Relaxed crystal structures

RbCr(SeO4)2 (P-3), relaxed in r2SCAN:
{"group": "P-3", "cell": {"a": 4.954, "c": 8.597}, "sites": [["Rb", "1a", 0, 0, 0], ["Cr", "1b", 0, 0, 0.5], ["Se", "2d", "1/3", "2/3", 0.3016], ["O", "2d", "1/3", "2/3", 0.1135], ["O", "6g", 0.033, 0.334, 0.3626]]}

MnO(SeO3) (P21/m), relaxed in r2SCAN:
{"group": "P2_1/m", "cell": {"a": 4.483, "b": 5.748, "c": 5.749, "beta": 96.34}, "sites": [["Mn", "2a", 0, 0, 0], ["Se", "2e", 0.5852, 0.25, 0.3465], ["O", "2e", 0.262, 0.25, 0.1256], ["O", "2e", 0.8027, 0.25, 0.8617], ["O", "4f", 0.7739, 0.0168, 0.2662]]}

K2Mn(SeO3)2 (R-3m), relaxed in r2SCAN:
{"group": "R-3m", "cell": {"a": 5.612, "c": 18.622}, "sites": [["Mn", "3a", 0, 0, 0], ["K", "6c", 0, 0, 0.195], ["Se", "6c", 0, 0, 0.3717], ["O", "18h", 0.1742, 0.3484, 0.0763]]}

AgMn(SeO3)2 (P-1), relaxed in r2SCAN:
{"group": "P-1", "cell": {"a": 5.188, "b": 5.075, "c": 6.57, "alpha": 110.42, "beta": 89.89, "gamma": 122.48}, "sites": [["Mn", "1a", 0, 0, 0], ["Ag", "1f", 0.5, 0, 0.5], ["Se", "2i", 0.7516, 0.5455, 0.3116], ["O", "2i", 0.7511, 0.19, 0.2327], ["O", "2i", 0.3905, 0.4176, 0.1848], ["O", "2i", 0.0146, 0.7804, 0.1836]]}

Cr(SeO3)2 (P-3), relaxed in r2SCAN:
{"group": "P-3", "cell": {"a": 4.895, "c": 6.093}, "sites": [["Cr", "1a", 0, 0, 0], ["Se", "2d", "2/3", "1/3", 0.2946], ["O", "6g", 0.3314, 0.2964, 0.1829]]}

LiNi(SeO4)2 (P-1), relaxed in r2SCAN:
{"group": "P-1", "cell": {"a": 4.732, "b": 4.857, "c": 6.474, "alpha": 91, "beta": 92.09, "gamma": 111.31}, "sites": [["Ni", "1a", 0, 0, 0], ["Li", "1b", 0, 0, 0.5], ["Se", "2i", 0.649, 0.3486, 0.2349], ["O", "2i", 0.7643, 0.2352, 0.0199], ["O", "2i", 0.751, 0.2451, 0.4494], ["O", "2i", 0.7577, 0.7124, 0.2278], ["O", "2i", 0.2633, 0.2151, 0.2221]]}

AgNi(SeO4)2 (P-1), relaxed in r2SCAN:
{"group": "P-1", "cell": {"a": 5.036, "b": 4.88, "c": 6.933, "alpha": 90.28, "beta": 93.8, "gamma": 112.9}, "sites": [["Ni", "1a", 0, 0, 0], ["Ag", "1b", 0, 0, 0.5], ["Se", "2i", 0.6586, 0.3595, 0.2236], ["O", "2i", 0.7642, 0.2377, 0.0365], ["O", "2i", 0.7395, 0.253, 0.4365], ["O", "2i", 0.8184, 0.7364, 0.2291], ["O", "2i", 0.3057, 0.2682, 0.203]]}

AgPd(SeO4)2 (P-1), relaxed in r2SCAN:
{"group": "P-1", "cell": {"a": 4.847, "b": 5.013, "c": 7.291, "alpha": 94.27, "beta": 88.43, "gamma": 111.08}, "sites": [["Pd", "1a", 0, 0, 0], ["Ag", "1b", 0, 0, 0.5], ["Se", "2i", 0.6302, 0.363, 0.2256], ["O", "2i", 0.7511, 0.2486, 0.0296], ["O", "2i", 0.7185, 0.2726, 0.4173], ["O", "2i", 0.7409, 0.7169, 0.2232], ["O", "2i", 0.2543, 0.2251, 0.2162]]}
